Relaxed structures from a DFT study of Cl on O's site in amorphous In-Zn oxide (In:Zn = 5:1)

They can include metastable forms and reference structures, such as a clean host or a free molecule. Learned potentials proposed many of the starting structures, and made any amorphous part.

A periodic cell (ClIn60O101Zn12, charge +1), relaxed in r2SCAN:
174
Lattice="13.2354 0 0 0 13.2354 0 0 0 13.2354" pbc="T T T"
O 10.925 3.019 0.061
O 3.383 4.284 0.15
Zn 0.015 6.349 0.359
In 6.762 6.268 0.416
O 0.697 11.666 0.475
O 8.403 1.84 0.694
In 7.671 13.097 0.676
In 12.836 3.041 0.826
O 4.774 6.901 0.845
O 9.017 8.529 0.829
O 11.25 10.469 0.873
O 6.668 4.159 1.105
In 4.043 8.914 1.114
O 11.218 6.23 1.174
O 5.6 12.828 1.156
O 0.133 1.015 1.28
O 1.651 6.322 1.28
In 11.118 8.439 1.29
Zn 4.843 3.585 1.433
O 3.457 2.088 1.54
In 12.081 12.331 1.496
O 3.883 10.935 1.627
O 1.642 9.38 1.728
O 6.278 9.386 1.772
Zn 2.417 4.692 1.931
In 1.879 11.406 2.207
O 10.493 0.036 2.389
In 7.823 2.979 2.438
O 0.945 3.581 2.395
O 6.992 6.685 2.538
O 7.825 12.03 2.471
In 8.076 8.518 2.641
In 4.471 0.741 2.803
In 1.612 1.603 2.824
O 11.484 3.561 2.761
In 5.892 11.196 2.834
O 4.126 4.705 2.894
In 1.346 7.612 2.851
In 10.505 5.511 2.981
O 12.402 8.104 3.027
In 4.973 6.549 3.089
O 2.6 13.039 3.114
O 3.511 8.003 3.169
O 5.927 2.311 3.348
O 13.215 11.771 3.281
O 8.739 4.552 3.44
In 10.816 1.731 3.543
O 9.52 7.323 3.746
O 8.727 1.733 3.865
In 9.391 12.163 3.862
O 10.513 10.425 4.007
O 13.035 1.665 4.053
In 12.57 9.955 4.17
In 13.002 3.853 4.303
O 0.984 5.822 4.316
O 7.788 9.673 4.311
O 5.444 12.812 4.312
O 3.143 2.086 4.354
Zn 4.442 3.488 4.421
O 5.009 10.104 4.519
In 7.904 6.059 4.606
O 1.152 8.753 4.682
In 7.003 0.988 4.785
O 11.456 5.378 4.878
O 5.909 6.693 5.04
In 3.169 9.158 4.964
O 10.822 0.204 5.136
In 12.892 13.084 5.098
In 12.688 7.055 5.184
In 9.608 9.069 5.346
O 8.12 12.614 5.512
In 6.341 8.742 5.585
O 3.835 4.757 5.748
O 11.647 8.678 5.856
O 13.066 11.121 5.934
Zn 5.03 11.53 5.931
Zn 2.303 1.953 6.048
O 8.235 7.709 6.143
O 11.223 2.957 6.175
O 0.885 3.465 6.163
In 1.877 5.333 6.215
O 1.276 0.36 6.32
O 6.385 2.35 6.286
Zn 10.162 4.555 6.268
O 8.166 4.927 6.402
O 4.074 8.066 6.512
O 3.186 10.671 6.52
In 10.197 1.21 6.889
In 4.823 6.114 6.959
O 0.258 6.46 7.039
O 6.555 10.118 7.061
In 1.565 11.769 7.137
O 9.812 10.317 7.266
In 11.963 10.054 7.437
In 7.958 11.667 7.381
O 5.573 12.528 7.545
In 5.241 1.291 7.598
In 12.788 2.826 7.731
O 12.082 0.854 7.835
O 3.328 1.988 7.784
In 7.218 3.616 7.843
O 10.298 5.742 7.885
In 8.343 6.645 7.894
Zn 3.652 9.279 7.957
O 9.049 0.034 8.141
O 2.852 5.703 8.073
O 9.181 2.822 8.2
O 6.176 7.145 8.246
O 5.279 4.479 8.501
In 12.113 6.42 8.576
O 0.018 11.283 8.553
Zn 6.672 9.17 8.835
O 11.528 8.544 8.905
O 2.77 12.27 8.95
In 3.288 3.819 9.086
O 6.561 1.853 9.193
O 1.195 2.829 9.158
Zn 4.752 11.77 9.198
O 12.115 4.211 9.274
O 7.894 5.134 9.363
O 8.384 8.098 9.437
O 2.304 9 9.39
O 4.911 9.845 9.356
In 9.656 9.788 9.399
O 7.776 10.858 9.444
In 2.154 0.973 9.531
In 9.943 4.315 9.594
In 2.149 6.9 9.637
In 11.87 13 9.617
In 8.685 1.346 9.729
In 5.953 5.949 10.007
In 1.387 10.98 10.142
O 0.148 6.748 10.213
O 10.667 11.429 10.225
O 10.755 1.337 10.376
O 3.627 2.181 10.501
O 0.584 13.123 10.518
Zn 5.364 1.194 10.572
O 4.163 7.019 10.6
O 2.336 4.994 10.741
In 0.424 4.04 10.832
O 10.559 6.046 10.875
Zn 7.399 11.994 10.94
O 5.421 12.521 10.905
In 12.155 8.314 10.978
O 8.993 3.128 11.13
In 3.95 9.136 11.083
O 13.157 10.091 11.3
In 8.91 7.27 11.386
O 10.172 9.001 11.457
O 8.22 0.417 11.582
O 2.693 10.761 11.772
O 5.949 5.092 11.872
O 7.029 7.762 12.091
O 0.902 2.436 12.252
In 10.472 11.061 12.28
In 10.075 1.391 12.383
In 7.493 3.69 12.393
O 2.838 0.276 12.491
In 3.513 6.117 12.483
In 0.698 0.228 12.591
In 3.019 2.357 12.642
O 12.822 4.773 12.62
O 2.767 8.171 12.634
O 5.201 10.008 12.561
Cl 5.704 1.926 12.677
In 10.662 4.993 12.748
O 8.257 11.302 12.683
O 11.411 12.975 12.742
O 8.632 5.539 12.827
In 4.25 11.973 12.828
O 12.691 8.088 13.044
In 1.067 9.617 12.971
In 7.213 9.568 13.113

A periodic cell (ClIn60O101Zn12, charge +1), relaxed in HSE06:
174
Lattice="13.2354 0 0 0 13.2354 0 0 0 13.2354" pbc="T T T"
O 10.907 3.026 0.062
O 3.398 4.31 0.121
Zn 0.009 6.335 0.352
In 6.806 6.304 0.453
O 0.696 11.665 0.457
In 7.669 13.049 0.72
O 8.436 1.73 0.756
In 12.822 3.022 0.806
O 4.81 6.909 0.846
O 9.036 8.558 0.88
O 11.263 10.452 0.856
O 6.7 4.165 1.05
In 4.052 8.907 1.106
O 0.128 1.009 1.25
O 11.189 6.217 1.184
O 5.601 12.82 1.152
O 1.601 6.332 1.333
In 11.133 8.432 1.287
Zn 4.864 3.614 1.42
O 3.472 2.123 1.528
In 12.075 12.317 1.47
O 3.885 10.918 1.623
O 1.643 9.383 1.711
O 6.286 9.394 1.792
Zn 2.412 4.699 1.889
In 1.88 11.402 2.181
In 7.821 2.959 2.405
O 0.934 3.572 2.362
O 6.989 6.706 2.55
O 7.823 11.984 2.497
O 10.542 13.219 2.472
In 8.087 8.522 2.67
In 4.476 0.758 2.774
In 1.61 1.612 2.803
O 11.467 3.536 2.787
In 5.872 11.196 2.839
O 4.133 4.734 2.866
In 1.342 7.636 2.863
In 10.482 5.481 2.982
O 12.4 8.117 3.036
O 2.606 13.059 3.025
In 4.977 6.568 3.094
O 3.521 8.014 3.163
O 5.934 2.307 3.315
O 13.227 11.744 3.26
O 8.696 4.559 3.396
In 10.802 1.712 3.561
O 9.511 7.292 3.77
O 8.72 1.74 3.855
In 9.389 12.136 3.888
O 13.042 1.66 4.036
O 10.518 10.416 4.053
In 12.571 9.947 4.18
O 3.119 2.083 4.342
In 13.005 3.844 4.284
O 0.954 5.812 4.335
O 7.812 9.643 4.342
O 5.439 12.83 4.283
Zn 4.374 3.513 4.388
O 5.024 10.108 4.534
In 7.906 6.05 4.614
O 1.175 8.768 4.667
In 7.008 0.99 4.771
O 11.442 5.354 4.868
O 5.922 6.707 5.035
In 3.185 9.16 4.965
In 12.891 13.06 5.04
O 10.838 0.226 5.178
In 12.66 7.029 5.179
In 9.624 9.042 5.364
O 8.106 12.603 5.501
In 6.36 8.747 5.604
O 3.8 4.803 5.717
O 11.661 8.661 5.867
O 13.043 11.12 5.926
Zn 5.026 11.546 5.926
Zn 2.271 1.936 6.041
O 11.229 2.956 6.248
O 0.867 3.46 6.165
In 1.845 5.326 6.223
O 8.246 7.702 6.164
O 1.26 0.326 6.268
O 6.405 2.33 6.288
Zn 10.175 4.557 6.295
O 8.175 4.924 6.403
O 4.081 8.076 6.507
O 3.167 10.67 6.516
In 10.251 1.204 6.942
In 4.803 6.124 6.931
O 0.218 6.436 7.034
O 6.582 10.136 7.06
In 1.548 11.765 7.125
O 9.832 10.311 7.28
In 11.972 10.048 7.439
In 7.999 11.663 7.37
O 5.53 12.549 7.537
In 5.236 1.306 7.59
O 3.324 1.994 7.774
In 12.791 2.842 7.759
In 7.224 3.61 7.829
O 12.1 0.875 7.936
O 10.293 5.741 7.919
In 8.341 6.638 7.901
Zn 3.649 9.284 7.956
O 9.037 0.055 8.132
O 2.835 5.704 8.063
O 9.174 2.83 8.233
O 6.175 7.138 8.208
O 5.262 4.477 8.465
O 0.056 11.237 8.541
In 12.108 6.42 8.591
Zn 6.684 9.199 8.831
O 11.525 8.546 8.912
O 2.743 12.289 8.947
In 3.276 3.814 9.07
O 6.541 1.866 9.18
O 1.199 2.821 9.167
Zn 4.732 11.778 9.188
O 12.124 4.214 9.301
O 7.868 5.13 9.357
O 8.383 8.099 9.435
O 2.321 8.986 9.399
In 9.67 9.789 9.405
O 4.914 9.851 9.357
O 7.809 10.867 9.436
In 2.146 0.977 9.537
In 9.938 4.311 9.608
In 2.146 6.895 9.636
In 8.67 1.351 9.731
In 11.856 13.031 9.707
In 5.927 5.948 9.937
In 1.401 10.973 10.134
O 0.147 6.775 10.202
O 10.707 11.408 10.248
O 10.716 1.348 10.424
O 3.623 2.177 10.496
Zn 5.371 1.192 10.58
O 4.168 7.034 10.561
O 0.587 13.121 10.554
O 2.342 4.992 10.71
In 0.442 4.036 10.843
O 10.533 6.021 10.886
Zn 7.38 11.995 10.934
O 5.405 12.517 10.9
In 12.162 8.334 10.976
O 8.955 3.147 11.142
In 3.955 9.143 11.079
O 13.214 10.057 11.294
In 8.911 7.28 11.369
O 8.19 0.42 11.544
O 10.174 8.997 11.453
O 5.894 5.172 11.835
O 2.706 10.761 11.765
O 7.071 7.786 12.14
O 0.942 2.439 12.256
In 7.428 3.794 12.293
In 10.426 11.06 12.3
In 10.007 1.398 12.415
In 3.642 6.113 12.436
O 2.893 0.288 12.521
In 0.788 0.228 12.612
In 3.051 2.374 12.637
O 12.81 4.755 12.615
O 2.813 8.154 12.636
O 5.209 10.002 12.562
Cl 5.749 1.952 12.671
O 8.234 11.303 12.693
In 10.648 4.992 12.755
O 8.619 5.564 12.801
In 4.269 11.957 12.825
O 11.287 12.962 12.786
O 12.687 8.077 13.036
In 1.089 9.593 12.963
In 7.214 9.575 13.151

A periodic cell (In60O102Zn12), relaxed in r2SCAN:
174
Lattice="13.2354 0 0 0 13.2354 0 0 0 13.2354" pbc="T T T"
O 10.934 2.989 0.116
O 3.377 4.308 0.139
Zn 13.234 6.319 0.331
In 6.805 6.226 0.401
O 0.726 11.688 0.442
In 7.588 13.126 0.608
O 8.31 1.862 0.675
In 12.894 3.041 0.776
O 4.822 6.906 0.842
O 9.028 8.539 0.823
O 11.281 10.455 0.871
O 6.66 4.155 1.118
In 4.056 8.898 1.102
O 5.566 12.877 1.124
O 11.195 6.216 1.159
O 0.149 1.012 1.25
O 1.589 6.319 1.312
In 11.131 8.425 1.278
Zn 4.858 3.539 1.37
In 12.091 12.351 1.447
O 3.483 2.073 1.524
O 3.908 10.923 1.628
O 1.648 9.38 1.715
O 6.292 9.389 1.768
Zn 2.432 4.698 1.87
In 1.893 11.402 2.188
O 10.546 0.058 2.42
O 0.959 3.587 2.377
O 7.82 12.059 2.418
In 7.808 2.979 2.451
O 7.016 6.673 2.536
In 8.083 8.51 2.633
In 4.488 0.749 2.798
In 1.634 1.616 2.796
O 11.498 3.577 2.786
In 5.908 11.196 2.832
O 4.139 4.693 2.852
In 1.342 7.614 2.856
In 10.52 5.512 2.99
O 12.397 8.106 3.03
In 4.986 6.53 3.064
O 2.607 13.041 3.091
O 3.521 7.992 3.163
O 13.222 11.762 3.25
O 5.934 2.316 3.401
O 8.752 4.543 3.445
In 10.824 1.757 3.575
O 9.532 7.327 3.742
In 9.383 12.197 3.829
O 8.723 1.71 3.856
O 13.055 1.667 4.032
O 10.508 10.455 4.011
In 12.563 9.959 4.156
O 3.136 2.091 4.334
In 13.03 3.861 4.29
O 0.979 5.828 4.333
O 7.785 9.677 4.295
O 5.452 12.809 4.303
Zn 4.428 3.501 4.387
O 5.016 10.112 4.517
In 7.917 6.06 4.601
O 1.159 8.762 4.677
In 6.999 0.995 4.826
O 11.46 5.383 4.895
O 5.919 6.695 5.026
In 3.179 9.164 4.953
In 12.902 13.074 5.046
O 10.835 0.218 5.16
In 12.688 7.058 5.206
In 9.608 9.094 5.34
O 8.118 12.596 5.496
In 6.343 8.742 5.576
O 3.841 4.775 5.718
O 11.649 8.693 5.849
O 13.07 11.124 5.922
Zn 5.038 11.544 5.938
Zn 2.318 1.941 6.036
O 8.248 7.719 6.133
O 11.238 2.947 6.187
O 0.893 3.463 6.162
In 1.883 5.33 6.216
O 1.257 0.367 6.3
Zn 10.183 4.551 6.286
O 6.419 2.305 6.367
O 8.185 4.93 6.4
O 4.094 8.085 6.506
O 3.187 10.688 6.507
In 10.226 1.206 6.926
In 4.836 6.121 6.941
O 6.561 10.126 7.046
O 0.262 6.458 7.059
In 1.563 11.786 7.133
O 9.82 10.326 7.267
In 11.971 10.064 7.437
In 7.963 11.674 7.378
O 5.589 12.539 7.562
In 5.266 1.304 7.739
O 3.339 1.992 7.746
In 12.808 2.829 7.745
O 12.082 0.87 7.915
In 7.245 3.622 7.855
O 10.31 5.729 7.904
In 8.37 6.649 7.883
Zn 3.667 9.307 7.949
O 9.025 0.053 8.149
O 2.872 5.711 8.052
O 9.211 2.835 8.225
O 6.202 7.16 8.217
O 5.306 4.498 8.472
In 12.123 6.392 8.607
O 0.026 11.292 8.553
Zn 6.677 9.171 8.819
O 11.535 8.542 8.902
O 2.774 12.273 8.947
In 3.319 3.816 9.062
O 1.219 2.821 9.156
Zn 4.763 11.806 9.228
O 6.588 1.895 9.279
O 12.133 4.197 9.301
O 7.908 5.152 9.361
O 8.398 8.095 9.431
O 2.313 9.013 9.372
In 9.671 9.781 9.4
O 4.925 9.872 9.351
O 7.791 10.849 9.429
In 2.196 0.976 9.557
In 9.94 4.3 9.646
In 2.163 6.907 9.619
In 8.669 1.362 9.748
In 11.871 13.018 9.697
In 5.985 5.966 9.985
In 1.396 10.985 10.138
O 0.17 6.762 10.219
O 10.672 11.423 10.242
O 10.71 1.34 10.428
O 3.704 2.169 10.413
O 4.188 7.054 10.523
O 0.603 13.132 10.555
O 2.383 5.004 10.703
In 0.492 4.015 10.85
Zn 5.554 1.265 10.877
O 10.578 6.024 10.883
Zn 7.389 11.973 10.92
O 5.446 12.537 10.928
In 12.158 8.314 10.979
In 3.958 9.139 11.069
O 8.905 3.13 11.184
O 13.183 10.074 11.291
In 8.913 7.238 11.377
O 10.171 8.986 11.457
O 8.096 0.445 11.603
O 2.704 10.756 11.769
O 5.847 5.147 11.868
O 7.03 7.755 12.069
O 1.058 2.458 12.271
In 10.421 11.043 12.305
O 2.953 0.285 12.425
In 10.003 1.414 12.427
In 7.218 3.456 12.389
In 3.676 6.08 12.404
O 5.545 2.214 12.524
In 0.871 0.281 12.611
In 3.33 2.353 12.572
O 12.79 4.745 12.591
O 2.81 8.141 12.623
O 5.212 9.998 12.552
O 8.231 11.289 12.658
In 10.596 4.939 12.766
O 8.593 5.514 12.764
In 4.29 11.96 12.813
O 11.256 12.959 12.774
O 12.702 8.076 13.037
In 1.091 9.598 12.956
In 7.217 9.544 13.103

A periodic cell (In60O102Zn12), relaxed in HSE06:
174
Lattice="13.2354 0 0 0 13.2354 0 0 0 13.2354" pbc="T T T"
O 10.937 2.998 0.107
O 3.374 4.331 0.112
Zn 13.228 6.315 0.335
In 6.828 6.235 0.407
O 0.727 11.69 0.43
In 7.592 13.112 0.623
O 8.305 1.834 0.692
In 12.899 3.019 0.738
O 4.844 6.918 0.836
O 11.301 10.453 0.85
O 9.058 8.582 0.873
O 6.67 4.155 1.098
In 4.072 8.903 1.096
O 5.573 12.873 1.113
O 0.15 1.006 1.221
O 11.189 6.211 1.182
O 1.562 6.332 1.346
In 11.151 8.431 1.276
Zn 4.856 3.574 1.357
In 12.09 12.347 1.43
O 3.49 2.107 1.515
O 3.911 10.917 1.622
O 1.652 9.392 1.704
Zn 2.417 4.703 1.848
O 6.304 9.404 1.786
In 1.895 11.408 2.167
O 0.936 3.578 2.346
In 7.793 2.975 2.445
O 7.819 12.053 2.427
O 10.584 0.018 2.483
O 7.011 6.685 2.527
In 8.089 8.5 2.65
In 4.49 0.767 2.767
In 1.627 1.623 2.782
O 11.468 3.557 2.826
O 4.136 4.724 2.834
In 5.899 11.207 2.829
In 1.345 7.644 2.86
In 10.498 5.488 2.997
O 12.403 8.131 3.031
O 2.614 13.062 3.019
In 4.994 6.549 3.059
O 3.535 8.006 3.155
O 13.233 11.748 3.238
O 5.931 2.312 3.388
O 8.713 4.554 3.424
In 10.81 1.74 3.59
O 8.713 1.713 3.84
O 9.519 7.3 3.764
In 9.379 12.171 3.84
O 13.06 1.664 4.021
O 10.512 10.45 4.05
In 12.566 9.959 4.162
O 3.106 2.097 4.324
In 13.027 3.854 4.274
O 0.958 5.819 4.345
O 7.811 9.646 4.311
O 5.448 12.825 4.271
Zn 4.371 3.522 4.361
O 5.032 10.119 4.527
In 7.915 6.057 4.615
O 1.185 8.773 4.664
In 7.002 0.991 4.811
O 11.452 5.374 4.89
O 5.932 6.714 5.017
In 3.201 9.159 4.953
In 12.895 13.062 5.011
O 10.845 0.243 5.194
In 12.677 7.04 5.202
In 9.622 9.067 5.349
O 8.109 12.584 5.484
In 6.363 8.753 5.586
O 3.818 4.816 5.698
O 11.662 8.678 5.851
O 13.047 11.126 5.913
Zn 5.029 11.562 5.926
Zn 2.286 1.927 6.029
O 0.872 3.462 6.161
In 1.859 5.32 6.221
O 8.258 7.714 6.155
O 1.245 0.334 6.264
O 11.236 2.95 6.255
Zn 10.194 4.561 6.311
O 6.443 2.282 6.369
O 8.19 4.929 6.404
O 4.109 8.092 6.501
O 3.172 10.68 6.501
In 4.822 6.129 6.928
In 10.262 1.202 6.971
O 6.596 10.132 7.05
O 0.233 6.437 7.054
In 1.551 11.773 7.115
O 9.841 10.318 7.28
In 11.979 10.052 7.433
In 8.004 11.665 7.366
O 5.548 12.551 7.55
In 5.261 1.311 7.722
O 3.34 1.998 7.732
In 12.802 2.842 7.765
In 7.25 3.612 7.843
O 10.305 5.735 7.934
In 8.362 6.644 7.894
Zn 3.67 9.306 7.949
O 12.093 0.882 7.987
O 2.861 5.708 8.044
O 9.012 0.068 8.143
O 6.194 7.139 8.21
O 9.201 2.837 8.256
O 5.289 4.484 8.452
O 0.068 11.234 8.534
In 12.12 6.391 8.617
Zn 6.692 9.187 8.821
O 11.534 8.545 8.907
O 2.752 12.284 8.937
In 3.305 3.805 9.049
O 1.212 2.811 9.152
Zn 4.749 11.807 9.216
O 6.572 1.89 9.263
O 12.135 4.2 9.32
O 7.889 5.14 9.345
O 8.401 8.092 9.436
O 2.339 8.988 9.383
In 9.684 9.778 9.408
O 4.931 9.871 9.355
O 7.825 10.857 9.425
In 2.178 0.976 9.54
In 2.166 6.894 9.621
In 9.925 4.301 9.657
In 8.648 1.362 9.754
In 11.86 13.037 9.757
In 5.963 5.935 9.95
In 1.415 10.976 10.126
O 0.17 6.791 10.203
O 10.712 11.402 10.264
O 3.673 2.157 10.404
O 10.675 1.333 10.457
O 4.191 7.045 10.529
O 0.603 13.127 10.572
O 2.371 4.994 10.673
In 0.499 4.008 10.849
Zn 5.546 1.258 10.868
O 10.553 5.995 10.895
Zn 7.374 11.969 10.918
O 5.435 12.531 10.921
In 12.171 8.338 10.974
In 3.966 9.138 11.067
O 8.877 3.135 11.193
O 0.002 10.05 11.285
In 8.92 7.24 11.376
O 10.18 8.978 11.455
O 8.073 0.446 11.594
O 2.721 10.757 11.755
O 5.87 5.18 11.853
O 7.078 7.776 12.119
O 1.07 2.453 12.26
In 10.388 11.043 12.32
In 9.965 1.433 12.44
In 7.2 3.481 12.372
In 3.723 6.096 12.404
O 2.989 0.291 12.465
O 5.535 2.254 12.487
In 0.929 0.274 12.618
In 3.34 2.365 12.564
O 12.796 4.737 12.587
O 2.837 8.146 12.631
O 5.22 9.989 12.555
O 8.216 11.288 12.663
In 10.6 4.949 12.782
O 8.608 5.534 12.776
In 4.304 11.948 12.808
O 11.155 12.958 12.817
O 12.702 8.074 13.029
In 1.11 9.59 12.953
In 7.222 9.552 13.137
